Relaxed point defects in Y3InO6 (R-3)

Each is one defect in a periodic cell, named by the atoms that it adds and removes. Nearby atoms may have rearranged, and its site needn't be the most stable one. Unless it was free, the lattice is the bulk crystal's, which may come from another functional.

Y in place of one O atom (In6O35Y19, charge -1), loosely relaxed in r2SCAN:
60
Lattice="4.7601 -8.2447 0 -4.7601 -8.2447 0 0 0 -11.0646" pbc="T T T"
Y 0.514 -13.03 -10.841
O -1.579 -13.236 -10.564
O 2.332 -11.416 -10.399
O -1.054 -8.757 -10.293
O 0.53 -1.404 -9.774
Y 0.844 -7.589 -9.68
O -3.744 -6.756 -9.679
Y 1.465 -3.623 -9.708
O 3.069 -7.995 -9.578
Y -1.917 -5.196 -9.466
In -0.183 -10.647 -9.417
Y 3.309 -10.091 -8.866
Y -2.606 -8.502 -8.783
Y -0.993 -14.429 -8.626
O 1.659 -5.714 -8.562
O -0.974 -6.847 -8.459
O -0.457 -3.882 -8.524
O 0.85 -12.872 -8.272
O -2.053 -10.716 -8.178
O 1.107 -9.393 -8.224
In 0.122 -5.509 -7.188
O 3.598 -9.818 -6.664
O -2.842 -8.455 -6.572
O -0.736 -14.79 -6.54
Y 0.958 -13.24 -6.094
Y -2.33 -10.681 -5.994
Y 1.48 -9.186 -6.041
O 0.692 -7.096 -5.866
O -1.6 -5.304 -5.941
O 1.098 -4.234 -5.805
In 0.016 -0.06 -5.568
O -0.95 -12.387 -5.154
O -0.588 -9.51 -5.169
O 1.669 -11.3 -5.114
Y -1.404 -7.416 -5.071
Y -0.865 -3.327 -5.091
Y 2.417 -5.91 -5.038
O 0.757 -1.783 -4.568
O 2.89 -8.148 -4.503
O -3.592 -6.704 -4.518
In 0.016 -11.098 -3.772
O -1.091 -7.113 -2.862
O 1.971 -5.911 -2.923
O -0.766 -3.756 -2.935
O -1.717 -10.75 -2.634
O 1.038 -9.867 -2.438
Y 2.332 -8.074 -2.365
Y -3.219 -6.496 -2.4
Y 0.819 -2.06 -2.377
O 0.415 -12.62 -2.058
Y -1.865 -12.744 -1.653
Y 2.472 -11.351 -1.524
O 3.69 -9.56 -1.476
O -3.092 -8.481 -1.539
Y -0.898 -8.935 -1.411
In -0.086 -5.65 -1.279
O 0.923 -7.771 -0.776
O 1.334 -3.354 -0.762
O -2.338 -5.425 -0.712
In -0.144 -16.217 -0.179

Y in place of one O atom (In6O35Y19, charge -3, atomic moments summing to 1.5 μB), loosely relaxed in r2SCAN:
60
Lattice="4.7601 -8.2447 0 -4.7601 -8.2447 0 0 0 -11.0646" pbc="T T T"
O -1.173 -12.368 -10.332
O 2.022 -11.206 -10.31
O -0.856 -9.172 -10.214
O -3.558 -6.965 -10.016
Y 0.805 -7.58 -9.789
Y -2.139 -5.172 -9.774
Y 1.415 -3.635 -9.68
O 0.512 -1.535 -9.716
O 3.235 -7.906 -9.531
Y -0.572 -14.105 -9.232
Y 3.24 -10.147 -8.839
Y -2.465 -8.532 -8.782
In -0.055 -10.874 -8.724
O -0.999 -6.788 -8.707
O -0.588 -3.928 -8.673
O 1.787 -5.753 -8.601
O 1.132 -13.301 -8.159
O -2.378 -10.705 -8.123
O 1.272 -8.907 -8.079
In -0.018 -5.47 -7.337
Y 2.725 -7.427 -7.237
O 3.346 -9.88 -6.655
O -2.428 -8.419 -6.575
Y 0.91 -13.264 -6.033
Y -2.31 -10.644 -6
O 0.669 -7.006 -5.987
Y 1.266 -9.343 -5.862
O -1.594 -5.255 -5.906
O 0.974 -4.141 -5.887
In -4.482 -8.132 -5.718
O -1.065 -12.412 -5.076
Y -0.926 -3.24 -5.097
O 1.596 -11.381 -5.043
O -0.693 -9.484 -4.896
Y -1.363 -7.306 -4.944
Y 2.119 -5.66 -4.795
O 2.645 -7.948 -4.604
O 0.77 -1.678 -4.593
O -3.468 -6.628 -4.4
In -0.045 -11.14 -3.696
O -0.792 -3.639 -2.956
O -1.073 -7.095 -2.747
O 1.83 -5.744 -2.681
O 1.055 -9.791 -2.502
O -1.676 -10.791 -2.408
Y 2.436 -7.98 -2.378
Y 0.855 -2.184 -2.381
O 0.522 -12.591 -2.295
Y -3.302 -6.418 -2.221
Y 2.317 -11.33 -1.459
O 3.725 -9.556 -1.458
O -3.119 -8.534 -1.46
Y -1.515 -12.805 -1.375
Y -0.852 -8.916 -1.41
O -0.675 -14.946 -1.313
In 0.059 -5.603 -1.193
O -2.186 -5.184 -0.872
O 1.03 -7.888 -0.789
O 1.267 -3.572 -0.777
In -0.014 -0.083 -0.061

Y in place of one O atom (In6O35Y19, charge +2, atomic moments summing to 0.8 μB), loosely relaxed in r2SCAN:
60
Lattice="4.7601 -8.2447 0 -4.7601 -8.2447 0 0 0 -11.0646" pbc="T T T"
In 0.033 -0.081 -11.039
O -1.142 -12.31 -10.379
O 1.921 -11.202 -10.277
O -0.744 -9.2 -10.317
Y 0.833 -7.683 -9.801
O -3.61 -6.937 -9.788
Y -2.245 -5.169 -9.691
Y 1.508 -3.587 -9.637
O 0.645 -1.541 -9.604
O 3.172 -8.015 -9.497
Y -0.68 -14.091 -9.253
In 0.044 -10.897 -9.183
Y 3.318 -10.235 -8.816
O -0.939 -6.786 -8.816
O -0.54 -3.982 -8.776
Y -2.356 -8.555 -8.747
O 1.804 -5.783 -8.68
O 0.791 -12.759 -8.196
O -1.849 -10.746 -8.116
O 1.165 -9.316 -8.072
In 0.023 -5.477 -7.383
Y 2.633 -7.57 -7.316
O 3.438 -9.788 -6.644
O -2.646 -8.451 -6.575
O 0.741 -7.052 -6.096
Y 0.935 -13.241 -5.996
Y -2.343 -10.634 -5.959
O -1.611 -5.269 -6.04
O 1.01 -4.173 -5.936
Y 1.302 -9.366 -5.717
In -4.631 -8.107 -5.531
O -1.012 -12.403 -5.117
Y -0.885 -3.27 -5.095
O 1.625 -11.383 -4.959
Y -1.418 -7.319 -5.04
O -0.708 -9.501 -4.904
Y 2.231 -5.723 -4.861
O 2.626 -7.996 -4.479
O 0.71 -1.693 -4.494
O -3.48 -6.598 -4.38
In -0.061 -11.134 -3.62
O -1.124 -7.035 -2.871
O -0.763 -3.724 -2.934
O 1.879 -5.691 -2.821
O -1.717 -10.804 -2.337
O 1.017 -9.72 -2.341
Y 2.401 -7.946 -2.264
Y 0.846 -2.197 -2.309
O 0.58 -12.577 -2.216
Y -3.298 -6.392 -2.206
In -0.032 -5.475 -1.806
Y -0.904 -8.838 -1.462
Y -1.511 -12.837 -1.386
Y 2.327 -11.335 -1.412
O -3.13 -8.508 -1.397
O 3.709 -9.565 -1.341
O -0.69 -14.936 -1.187
O 0.77 -7.284 -0.825
O -1.904 -5.254 -0.768
O 1.099 -3.948 -0.713

Y in place of one O atom (In6O35Y19, charge +4, atomic moments summing to 0.6 μB), loosely relaxed in r2SCAN:
60
Lattice="4.7601 -8.2447 0 -4.7601 -8.2447 0 0 0 -11.0646" pbc="T T T"
Y 0.891 -13.3 -10.99
O -1.122 -12.59 -10.451
O 1.871 -11.474 -10.256
O -0.798 -9.267 -10.317
Y 1.434 -3.598 -9.754
O 0.62 -1.483 -9.799
O 3.112 -8.005 -9.707
Y 0.851 -7.717 -9.709
O -3.696 -6.779 -9.616
In -0.055 -10.932 -9.127
O 1.659 -5.715 -8.895
Y 3.325 -10.081 -8.813
Y -2.431 -8.631 -8.81
Y -0.999 -14.374 -8.625
Y -2.184 -5.181 -8.62
O -0.47 -3.88 -8.626
O -0.92 -6.945 -8.543
O -1.975 -10.83 -8.191
O 1.186 -9.473 -8.198
O 0.547 -12.735 -8.053
In 0.322 -5.539 -7.322
O 3.582 -9.819 -6.657
O -2.898 -8.534 -6.675
O -0.849 -14.755 -6.528
O -1.758 -5.245 -6.382
Y -2.362 -10.703 -5.984
Y 1.478 -9.182 -5.991
O 0.692 -7.086 -5.963
Y 0.755 -13.167 -5.871
O 1.059 -4.263 -5.864
In -0.025 -0.057 -5.587
Y -1.438 -7.416 -5.318
O -0.629 -9.495 -5.159
Y -0.892 -3.331 -5.188
O 1.648 -11.281 -4.971
Y 2.351 -5.914 -4.97
O -1.071 -12.352 -4.892
O -3.572 -6.724 -4.62
O 0.725 -1.79 -4.543
O 2.861 -8.117 -4.407
In -0.025 -10.956 -3.682
O -1.081 -7.068 -3.09
O -0.771 -3.741 -3.001
O 1.949 -5.843 -2.822
Y -3.116 -6.455 -2.583
O -1.732 -10.685 -2.384
Y 0.814 -2.101 -2.404
Y 2.267 -8.032 -2.309
O 0.98 -9.787 -2.238
O 0.524 -12.681 -2.074
In -0.034 -5.525 -1.879
Y -1.721 -12.687 -1.582
Y 2.496 -11.306 -1.506
O -3.177 -8.362 -1.494
O 3.703 -9.48 -1.421
Y -0.937 -8.792 -1.395
O -1.949 -5.325 -0.909
O 1.024 -3.872 -0.861
O 0.682 -7.293 -0.805
In -0.021 -16.433 -0.039

In in place of one O atom (In7O35Y18, charge +1), loosely relaxed in r2SCAN:
60
Lattice="4.7601 -8.2447 0 -4.7601 -8.2447 0 0 0 -11.0646" pbc="T T T"
O -1.159 -12.47 -10.382
O 1.867 -11.234 -10.306
O -0.767 -9.233 -10.333
O 3.085 -8.019 -9.771
O -3.731 -6.941 -9.763
Y 0.858 -7.695 -9.668
Y -2.35 -5.166 -9.668
Y 1.434 -3.614 -9.666
O 0.6 -1.529 -9.693
In -0.019 -10.979 -9.245
Y -0.898 -14.221 -9.096
Y 3.243 -10.134 -8.87
Y -2.373 -8.59 -8.883
O -1.03 -6.801 -8.814
O 1.689 -5.721 -8.786
O -0.64 -3.944 -8.818
O 0.665 -12.812 -8.183
O -1.917 -10.768 -8.205
O 1.128 -9.453 -8.18
In 0.003 -5.483 -7.447
In -0.151 -16.133 -6.768
O 3.606 -9.807 -6.674
O -2.839 -8.479 -6.689
O 0.565 -7.022 -6.08
O -1.629 -5.201 -6.103
O 1.013 -4.197 -6.067
Y 0.962 -13.055 -5.984
Y -2.34 -10.68 -6.017
Y 1.395 -9.112 -5.986
O -1.036 -12.408 -5.143
O 1.655 -11.178 -5.066
O -0.668 -9.466 -5.089
Y -1.481 -7.312 -5.127
Y -0.847 -3.296 -5.105
Y 2.165 -5.792 -4.995
O -3.429 -6.356 -4.452
O 2.43 -7.961 -4.387
O 0.914 -2.063 -4.406
In 4.726 -8.25 -4.043
In -0.035 -10.988 -3.703
O -1.136 -7.047 -2.929
O 1.835 -5.642 -2.885
O -0.834 -3.763 -2.916
O 0.6 -12.506 -2.308
O -1.664 -10.778 -2.309
O 0.966 -9.684 -2.267
Y 2.27 -7.881 -2.184
Y -3.257 -6.299 -2.238
Y 0.88 -2.317 -2.226
In -0.059 -5.488 -1.817
O -0.656 -14.918 -1.36
Y -1.472 -12.838 -1.449
Y 2.298 -11.303 -1.421
O 3.695 -9.553 -1.428
Y -0.928 -8.806 -1.428
O -3.141 -8.495 -1.426
O -1.932 -5.25 -0.75
O 0.687 -7.232 -0.741
O 1.115 -3.983 -0.737
In -0.005 -0.034 -0.063

In in place of one O atom (In7O35Y18, charge +3), loosely relaxed in r2SCAN:
60
Lattice="4.7601 -8.2447 0 -4.7601 -8.2447 0 0 0 -11.0646" pbc="T T T"
In -4.672 -8.388 -11.034
O -1.157 -12.192 -10.503
O -0.757 -9.202 -10.283
O 1.941 -11.217 -10.213
O -3.572 -6.98 -9.79
Y -0.697 -14.098 -9.69
Y 0.841 -7.733 -9.716
Y -2.223 -5.186 -9.641
Y 1.502 -3.58 -9.645
O 0.65 -1.553 -9.58
O 3.179 -8.024 -9.531
In 0.036 -10.923 -9.17
O 1.863 -5.772 -8.755
Y 3.331 -10.2 -8.739
Y -2.371 -8.566 -8.706
O -0.923 -6.82 -8.72
O -0.533 -3.983 -8.721
O 0.67 -12.87 -8.272
O -1.856 -10.747 -8.11
O 1.223 -9.368 -8.048
In 3.078 -7.224 -7.429
In 0.081 -5.508 -7.365
O 3.58 -9.714 -6.557
O -2.882 -8.478 -6.536
Y 0.912 -13.197 -6.063
Y -2.337 -10.707 -5.966
O 0.763 -7.077 -6.037
O -1.642 -5.318 -6.045
O 1.007 -4.222 -5.928
Y 1.405 -9.226 -5.813
In 0.06 -0.115 -5.304
O -1.008 -12.435 -5.127
O 1.623 -11.332 -5.1
Y -1.473 -7.365 -5.089
Y -0.9 -3.373 -5.052
O -0.659 -9.487 -5.044
Y 2.234 -5.771 -4.869
O -3.689 -6.664 -4.491
O 2.885 -7.97 -4.366
O 0.75 -1.877 -4.437
In -0.016 -11.05 -3.696
O -1.207 -7.009 -2.923
O -0.838 -3.745 -2.894
O 1.849 -5.729 -2.808
O -1.716 -10.733 -2.416
O 0.58 -12.548 -2.303
O 1.004 -9.672 -2.336
Y -3.317 -6.36 -2.252
Y 0.816 -2.228 -2.281
Y 2.384 -7.924 -2.164
In -0.073 -5.49 -1.783
Y -1.543 -12.74 -1.505
O -3.177 -8.477 -1.465
Y 2.285 -11.324 -1.365
Y -0.931 -8.813 -1.428
O 3.692 -9.546 -1.318
O -0.714 -14.81 -0.935
O 0.71 -7.274 -0.767
O -1.963 -5.265 -0.748
O 1.079 -3.933 -0.737

In in place of one O atom (In7O35Y18, charge +5), loosely relaxed in r2SCAN:
60
Lattice="4.7601 -8.2447 0 -4.7601 -8.2447 0 0 0 -11.0646" pbc="T T T"
In 0.881 -13.255 -11.05
In 0.042 -0.077 -11.019
O -1.064 -12.679 -10.48
O 1.831 -11.517 -10.254
O -0.789 -9.295 -10.321
O 3.151 -8.001 -9.773
O -3.74 -6.727 -9.82
Y 0.869 -7.721 -9.709
Y 1.447 -3.634 -9.717
O 0.658 -1.52 -9.693
In -0.021 -10.955 -9.117
O 1.672 -5.733 -8.877
Y 3.334 -10.096 -8.767
Y -2.371 -8.665 -8.779
Y -0.969 -14.355 -8.656
Y -2.206 -5.179 -8.726
O -0.931 -6.944 -8.586
O -0.479 -3.892 -8.649
O -1.934 -10.854 -8.188
O 1.21 -9.468 -8.213
O 0.559 -12.745 -8.032
In 0.294 -5.546 -7.322
O -2.893 -8.542 -6.679
O 3.585 -9.83 -6.644
O -0.842 -14.758 -6.542
O -1.76 -5.251 -6.415
Y -2.366 -10.716 -5.977
Y 1.478 -9.179 -5.997
O 0.692 -7.089 -5.967
Y 0.771 -13.172 -5.875
O 1.059 -4.271 -5.865
In -0.023 -0.049 -5.59
Y -1.436 -7.412 -5.325
O -0.629 -9.486 -5.173
Y -0.899 -3.349 -5.184
Y 2.36 -5.916 -4.972
O -1.07 -12.351 -4.86
O 1.649 -11.283 -4.946
O -3.56 -6.731 -4.611
O 0.711 -1.795 -4.555
O 2.851 -8.125 -4.412
In -0.039 -10.918 -3.702
O -1.035 -7.044 -3.072
O -0.784 -3.729 -2.959
O 2.011 -5.842 -2.775
Y -3.048 -6.395 -2.594
O -1.769 -10.617 -2.404
Y 0.776 -2.061 -2.436
Y 2.188 -8.054 -2.349
O 0.935 -9.817 -2.196
O 0.503 -12.744 -2.037
In -0.006 -5.498 -1.841
Y -1.729 -12.6 -1.59
Y 2.482 -11.292 -1.451
O -3.276 -8.259 -1.479
O 3.677 -9.4 -1.406
Y -0.972 -8.764 -1.369
O -1.963 -5.298 -0.863
O 0.665 -7.286 -0.797
O 1.024 -3.819 -0.839

In in place of one O atom (In7O35Y18, charge -1), loosely relaxed in r2SCAN:
60
Lattice="4.7601 -8.2447 0 -4.7601 -8.2447 0 0 0 -11.0646" pbc="T T T"
O -1.167 -12.354 -10.4
O 1.89 -11.226 -10.276
O -0.771 -9.203 -10.293
O 3.018 -8.078 -9.94
O -3.609 -6.901 -9.917
Y 0.859 -7.69 -9.671
Y -2.308 -5.132 -9.654
Y 1.473 -3.576 -9.694
O 0.654 -1.531 -9.706
Y -0.851 -14.303 -9.332
In -0.013 -10.964 -9.213
Y 3.295 -10.059 -8.844
Y -2.42 -8.522 -8.805
O -1.003 -6.768 -8.793
O 1.736 -5.705 -8.841
O -0.584 -3.904 -8.807
O 0.647 -12.843 -8.224
O -1.92 -10.722 -8.152
O 1.139 -9.438 -8.182
In 0.075 -5.452 -7.454
In -0.206 -16.071 -6.887
O 3.545 -9.84 -6.651
O -2.774 -8.41 -6.613
O -1.613 -5.19 -6.174
O 0.613 -7.016 -6.123
Y 0.944 -13.122 -6.001
Y -2.34 -10.646 -5.976
Y 1.406 -9.132 -5.98
O 1.048 -4.21 -5.994
O -1.016 -12.395 -5.125
O 1.638 -11.223 -5.088
O -0.647 -9.459 -5.068
Y -1.431 -7.276 -5.108
Y -0.861 -3.286 -5.141
Y 2.242 -5.87 -4.984
O 0.818 -1.904 -4.499
O -3.265 -6.245 -4.381
O 2.217 -8.044 -4.275
In -0.117 -16.261 -4.181
In 0.013 -10.99 -3.693
O -0.795 -3.732 -2.957
O -1.111 -7.047 -2.892
O 1.899 -5.652 -2.871
O -1.673 -10.726 -2.393
O 0.6 -12.516 -2.282
Y 0.858 -2.173 -2.327
O 1.002 -9.714 -2.2
Y -3.29 -6.355 -2.204
Y 2.387 -7.905 -2.119
In -0.022 -5.463 -1.839
Y -1.487 -12.776 -1.459
Y 2.333 -11.328 -1.39
Y -0.882 -8.792 -1.406
O 3.718 -9.624 -1.322
O -3.06 -8.504 -1.348
O -0.698 -14.79 -1.025
O 1.114 -3.902 -0.783
O 0.7 -7.207 -0.742
O -1.886 -5.227 -0.749
In -4.707 -8.322 -0.061

In in place of one O atom (In7O35Y18, charge -3), loosely relaxed in r2SCAN:
60
Lattice="4.7601 -8.2447 0 -4.7601 -8.2447 0 0 0 -11.0646" pbc="T T T"
O -1.132 -12.289 -10.441
O 1.935 -11.113 -10.287
O -0.898 -9.13 -10.231
O 2.957 -7.992 -10.193
O -3.653 -6.801 -10.054
O 0.633 -1.458 -9.762
Y 1.467 -3.506 -9.686
Y 0.832 -7.659 -9.597
Y -2.317 -5.033 -9.62
Y -0.873 -14.198 -9.34
In -0.026 -10.867 -9.214
O 1.619 -5.633 -9.008
O -0.567 -3.871 -8.828
Y 3.316 -9.936 -8.737
O -1.093 -6.734 -8.736
Y -2.618 -8.407 -8.606
O 0.712 -12.671 -8.245
O 1.086 -9.397 -8.157
O -1.968 -10.718 -8.145
In 0.068 -5.448 -7.443
In 3.842 -7.325 -7.071
O 3.359 -10.38 -6.657
O -2.52 -8.565 -6.418
O 0.574 -7.008 -6.056
O -1.643 -5.301 -6.095
Y 0.888 -13.213 -6.04
Y -2.199 -10.745 -5.957
O 1.087 -4.243 -6.006
Y 1.584 -9.165 -5.939
In -4.44 -8.33 -5.128
Y -0.877 -3.443 -5.099
O -0.986 -12.401 -4.964
O -0.515 -9.496 -4.976
Y -1.322 -7.355 -5.03
Y 2.246 -5.928 -4.988
O 1.667 -11.345 -4.91
O 0.918 -1.995 -4.437
O -3.37 -6.533 -4.323
O 2.287 -8.051 -4.15
In 0.074 -10.98 -3.617
O -0.773 -3.767 -2.875
O -1.08 -7.034 -2.825
O 1.879 -5.634 -2.808
O -1.64 -10.738 -2.316
Y 0.893 -2.261 -2.298
O 0.664 -12.494 -2.202
Y -3.224 -6.302 -2.192
O 0.968 -9.695 -2.05
Y 2.312 -7.869 -2.066
In -0.006 -5.461 -1.761
Y -1.446 -12.788 -1.483
O 3.778 -9.553 -1.532
O -3.132 -8.491 -1.535
O -0.607 -14.865 -1.41
Y 2.372 -11.273 -1.355
Y -0.927 -8.788 -1.325
O 1.15 -3.889 -0.761
O 0.622 -7.201 -0.68
O -1.864 -5.177 -0.71
In -4.716 -8.279 -0.133

In in place of one O atom (In7O35Y18, charge +2, atomic moments summing to 0.8 μB), loosely relaxed in r2SCAN:
60
Lattice="4.7601 -8.2447 0 -4.7601 -8.2447 0 0 0 -11.0646" pbc="T T T"
O -1.151 -12.483 -10.379
O 1.871 -11.221 -10.309
O -0.778 -9.234 -10.338
O 3.081 -8.009 -9.807
O -3.729 -6.935 -9.804
Y 0.849 -7.688 -9.658
Y -2.344 -5.158 -9.655
Y 1.433 -3.625 -9.651
O 0.599 -1.535 -9.736
In -0.018 -10.976 -9.242
Y -0.899 -14.225 -9.085
Y 3.249 -10.129 -8.88
Y -2.381 -8.588 -8.893
O -1.035 -6.801 -8.776
O -0.64 -3.942 -8.777
O 1.689 -5.725 -8.742
O 0.673 -12.813 -8.169
O -1.92 -10.766 -8.197
O 1.132 -9.446 -8.172
In -0.002 -5.486 -7.405
In -0.152 -16.133 -6.777
O 3.609 -9.793 -6.674
O -2.852 -8.487 -6.689
Y 0.945 -13.082 -5.992
Y -2.353 -10.664 -6.028
Y 1.42 -9.113 -6
O 0.595 -7.023 -6.014
O -1.647 -5.239 -6.033
O 0.994 -4.17 -6.011
O -1.033 -12.397 -5.156
O 1.644 -11.188 -5.09
O -0.661 -9.468 -5.109
Y -1.478 -7.347 -5.122
Y -0.877 -3.288 -5.098
Y 2.187 -5.765 -4.994
O 2.642 -7.957 -4.404
O -3.561 -6.524 -4.449
O 0.843 -1.923 -4.393
In 4.741 -8.259 -3.942
In -0.036 -10.988 -3.722
O -1.148 -7.033 -2.936
O 1.833 -5.659 -2.889
O -0.822 -3.76 -2.917
O 0.619 -12.498 -2.332
O -1.669 -10.795 -2.332
O 0.956 -9.665 -2.301
Y 2.237 -7.865 -2.166
Y -3.224 -6.265 -2.209
Y 0.887 -2.36 -2.196
In -0.057 -5.489 -1.812
O -0.636 -14.939 -1.458
O 3.704 -9.527 -1.509
O -3.171 -8.493 -1.514
Y -1.455 -12.842 -1.449
Y 2.294 -11.285 -1.425
Y -0.94 -8.815 -1.434
O 0.663 -7.236 -0.737
O -1.919 -5.224 -0.739
O 1.131 -4.009 -0.725
In -0.008 -0.029 -0.093

In in place of one O atom (In7O35Y18, charge +4, atomic moments summing to 0.7 μB), loosely relaxed in r2SCAN:
60
Lattice="4.7601 -8.2447 0 -4.7601 -8.2447 0 0 0 -11.0646" pbc="T T T"
In -4.665 -8.375 -11.046
O -1.155 -12.238 -10.451
O -0.756 -9.212 -10.308
O 1.924 -11.201 -10.204
Y 0.796 -7.729 -9.789
O -3.573 -6.979 -9.78
Y -2.229 -5.184 -9.656
Y -0.696 -14.124 -9.585
O 3.154 -8.024 -9.553
Y 1.508 -3.577 -9.638
O 0.651 -1.554 -9.595
In 0.035 -10.918 -9.168
Y 3.339 -10.202 -8.779
Y -2.373 -8.563 -8.709
O -0.923 -6.808 -8.739
O 1.878 -5.804 -8.68
O -0.533 -3.975 -8.714
O 0.686 -12.868 -8.242
O -1.839 -10.735 -8.11
O 1.247 -9.28 -8.009
In 2.726 -7.472 -7.478
In 0.067 -5.497 -7.365
O 3.572 -9.514 -6.613
O -2.885 -8.463 -6.538
Y 0.956 -13.179 -6.056
O 0.875 -7.084 -6.111
Y -2.333 -10.694 -5.975
O -1.603 -5.328 -6.017
O 1.017 -4.217 -5.926
Y 1.397 -9.252 -5.698
In -4.673 -8.347 -5.288
O -0.983 -12.425 -5.167
O 1.662 -11.338 -5.083
Y -1.493 -7.361 -5.08
O -0.669 -9.481 -5.018
Y -0.872 -3.385 -5.017
Y 2.267 -5.742 -4.861
O -3.688 -6.649 -4.506
O 2.916 -7.927 -4.392
O 0.739 -1.879 -4.437
In -0.037 -11.092 -3.685
O -1.214 -7.003 -2.938
O -0.828 -3.747 -2.891
O 1.851 -5.713 -2.816
O -1.717 -10.761 -2.407
O 1.026 -9.667 -2.411
O 0.574 -12.553 -2.289
Y 0.824 -2.235 -2.258
Y 2.408 -7.91 -2.175
Y -3.322 -6.36 -2.241
In -0.073 -5.488 -1.791
Y -1.54 -12.766 -1.459
Y -0.933 -8.823 -1.479
O -3.168 -8.482 -1.474
Y 2.283 -11.321 -1.372
O 3.69 -9.552 -1.312
O -0.713 -14.828 -0.944
O 0.705 -7.285 -0.817
O -1.961 -5.26 -0.754
O 1.081 -3.948 -0.716

In in place of one O atom (In7O35Y18, charge -2, atomic moments summing to 0.6 μB), loosely relaxed in r2SCAN:
60
Lattice="4.7601 -8.2447 0 -4.7601 -8.2447 0 0 0 -11.0646" pbc="T T T"
O -1.166 -12.378 -10.386
O 1.878 -11.2 -10.286
O -0.784 -9.202 -10.302
O 3.015 -8.037 -9.906
O -3.66 -6.858 -9.914
O 0.638 -1.535 -9.755
Y 0.839 -7.687 -9.683
Y -2.339 -5.11 -9.657
Y 1.46 -3.57 -9.708
Y -0.891 -14.277 -9.196
In -0.026 -10.953 -9.224
O 1.662 -5.696 -8.906
Y 3.292 -10.044 -8.831
Y -2.454 -8.515 -8.787
O -1.033 -6.752 -8.842
O -0.604 -3.888 -8.823
O 0.661 -12.807 -8.207
O -1.937 -10.747 -8.178
O 1.113 -9.427 -8.189
In 0.043 -5.457 -7.48
In 4.536 -7.859 -6.873
O 3.449 -9.906 -6.64
O -2.501 -8.426 -6.617
O -1.623 -5.189 -6.183
O 0.596 -7.011 -6.134
O 1.051 -4.203 -6.06
Y 0.919 -13.141 -5.983
Y -2.301 -10.623 -5.978
Y 1.391 -9.146 -5.976
Y -0.863 -3.302 -5.15
O -1.024 -12.368 -5.083
O 1.63 -11.247 -5.057
Y -1.405 -7.264 -5.095
O -0.614 -9.457 -4.981
Y 2.233 -5.852 -5.043
O 0.873 -1.996 -4.485
O 2.265 -8.024 -4.322
O -3.253 -6.218 -4.344
In -0.048 -16.308 -4.234
In 0.017 -11.008 -3.663
O -1.105 -7.053 -2.862
O 1.9 -5.653 -2.891
O -0.799 -3.73 -2.949
O -1.663 -10.733 -2.341
Y 0.866 -2.166 -2.316
O 0.599 -12.516 -2.237
O 1.02 -9.714 -2.199
Y 2.392 -7.902 -2.171
Y -3.28 -6.352 -2.19
In -0.014 -5.468 -1.846
Y -1.493 -12.798 -1.446
Y 2.345 -11.329 -1.387
Y -0.877 -8.797 -1.406
O 3.714 -9.614 -1.314
O -3.054 -8.494 -1.315
O -0.697 -14.827 -1.136
O 0.719 -7.217 -0.754
O 1.113 -3.915 -0.792
O -1.87 -5.221 -0.739
In -4.732 -8.285 -0.054

In in place of one Y atom (In7O36Y17, charge -2), loosely relaxed in r2SCAN:
60
Lattice="4.7601 -8.2447 0 -4.7601 -8.2447 0 0 0 -11.0646" pbc="T T T"
O -1.166 -12.205 -10.461
O 1.904 -11.235 -10.335
O -0.764 -9.186 -10.269
O 2.938 -8.302 -9.986
O -3.432 -7.048 -9.99
Y 0.881 -7.679 -9.671
Y 1.492 -3.633 -9.669
O 0.61 -1.559 -9.659
Y -2.363 -5.182 -9.647
In 0.015 -10.998 -9.192
Y 3.251 -10.146 -8.793
Y -2.407 -8.575 -8.782
O 1.537 -5.716 -8.83
O -0.628 -3.952 -8.765
In -0.903 -14.39 -8.729
O -1.052 -6.818 -8.65
O -1.906 -10.763 -8.107
O 1.124 -9.411 -8.112
O 1.034 -12.53 -8.04
In 0.002 -5.483 -7.37
O 3.605 -9.776 -6.599
O -2.85 -8.46 -6.578
O -0.754 -14.714 -6.379
Y 0.875 -13.18 -5.981
Y -2.339 -10.648 -5.967
Y 1.47 -9.116 -5.962
O 0.64 -7.022 -5.96
O 1.028 -4.172 -5.979
O -1.634 -5.262 -5.943
In -0.001 -16.481 -5.488
O -1.029 -12.275 -5.057
O -0.614 -9.437 -5.067
Y -1.463 -7.35 -5.077
Y 2.341 -5.822 -5.055
Y -0.89 -3.289 -5.103
O 1.657 -11.205 -5.033
O 0.759 -1.766 -4.467
O 2.818 -8.056 -4.391
O -3.563 -6.711 -4.395
In 0.009 -10.979 -3.682
O -0.77 -3.752 -2.957
O -1.135 -7.06 -2.906
O 1.893 -5.716 -2.9
O -1.662 -10.764 -2.356
O 0.637 -12.536 -2.319
O 0.996 -9.68 -2.266
Y 0.874 -2.217 -2.309
Y 2.396 -7.912 -2.225
Y -3.288 -6.391 -2.236
In -0.01 -5.492 -1.843
O 3.755 -9.574 -1.473
O -3.132 -8.523 -1.454
O -0.629 -14.94 -1.424
Y -1.448 -12.835 -1.406
Y 2.347 -11.319 -1.404
Y -0.911 -8.814 -1.365
O 0.707 -7.246 -0.778
O -1.886 -5.233 -0.79
O 1.117 -3.95 -0.787
In 4.745 -8.244 -0.001
